Relaxed crystal structures

In4ZrSe6 (P-3m1), relaxed in r2SCAN+rVV10:
{"group": "P-3m1", "cell": {"a": 3.942, "c": 23.188}, "sites": [["Zr", "1a", 0, 0, 0], ["Se", "2d", "1/3", "2/3", 0.0646], ["Se", "2d", "2/3", "1/3", 0.1987], ["In", "2d", "1/3", "2/3", 0.2553], ["In", "2d", "1/3", "2/3", 0.3752], ["Se", "2d", "2/3", "1/3", 0.4318]]}

In3TiSe3S2 (P-3), relaxed in r2SCAN+rVV10:
{"group": "P-3", "cell": {"a": 6.899, "c": 23.299}, "sites": [["Ti", "1a", 0, 0, 0], ["Ti", "3e", 0.5, 0, 0], ["S", "2d", "2/3", "1/3", 0.0601], ["S", "6g", 0.1679, 0.3335, 0.0596], ["Se", "6g", 0.3342, 0.001, 0.2023], ["In", "6g", 0.6666, -0.0005, 0.2576], ["In", "6g", 0.6666, -0.0002, 0.3771], ["Se", "6g", 0.3335, 0.0002, 0.4323]]}

In2AsSe (P-3m1), relaxed in r2SCAN+rVV10:
{"group": "P-3m1", "cell": {"a": 4.187, "c": 15.321}, "sites": [["In", "2c", 0, 0, 0.0912], ["As", "2d", "1/3", "2/3", 0.1578], ["In", "2d", "1/3", "2/3", 0.3256], ["Se", "2d", "2/3", "1/3", 0.4001]]}

In3TiSe3S2 (Pm), relaxed in r2SCAN+rVV10:
{"group": "Pm", "cell": {"a": 6.761, "b": 3.775, "c": 16.73, "beta": 91.35}, "sites": [["In", "1a", 0, 0, 0], ["In", "1a", 0.3135, 0, 0.2464], ["In", "1a", 0.6569, 0, 0.4683], ["In", "1b", 0.1498, 0.5, 0.4669], ["In", "1b", 0.466, 0.5, 0.0142], ["In", "1b", 0.8108, 0.5, 0.2469], ["Ti", "1a", 0.6473, 0, 0.8089], ["Ti", "1b", 0.2128, 0.5, 0.7887], ["Se", "1a", 0.3283, 0, 0.5483], ["Se", "1a", 0.6392, 0, 0.1517], ["Se", "1a", 0.9855, 0, 0.3525], ["Se", "1b", 0.134, 0.5, 0.1592], ["Se", "1b", 0.4894, 0.5, 0.35], ["Se", "1b", 0.8296, 0.5, 0.552], ["S", "1a", 0.3282, 0, 0.8782], ["S", "1a", 0.9944, 0, 0.7464], ["S", "1b", 0.5126, 0.5, 0.7248], ["S", "1b", 0.7708, 0.5, 0.904]]}

In3TiSe3S2 (P3), relaxed in r2SCAN+rVV10:
{"group": "P3", "cell": {"a": 6.899, "c": 23.254}, "sites": [["Ti", "1a", 0, 0, 0], ["Ti", "3d", 0.4991, 0, -0.0001], ["S", "1c", "2/3", "1/3", 0.0601], ["S", "1b", "1/3", "2/3", 0.9397], ["S", "3d", 0.1677, 0.3336, 0.0596], ["S", "3d", 0.832, 0.6666, 0.9403], ["Se", "3d", 0.3355, 0.0025, 0.2023], ["Se", "3d", 0.3323, -0.0012, 0.4328], ["In", "1a", 0, 0, 0.2573], ["In", "1b", "1/3", "2/3", 0.2571], ["In", "1c", "2/3", "1/3", 0.2587], ["In", "1a", 0, 0, 0.3771], ["In", "1b", "1/3", "2/3", 0.377], ["In", "1c", "2/3", "1/3", 0.3782], ["Se", "3d", 0.6665, -0.0001, 0.5668], ["Se", "3d", 0.6659, -0.0009, 0.7972], ["In", "3d", 0.3334, 0.0002, 0.6222], ["In", "3d", 0.3334, 0.0004, 0.7419]]}
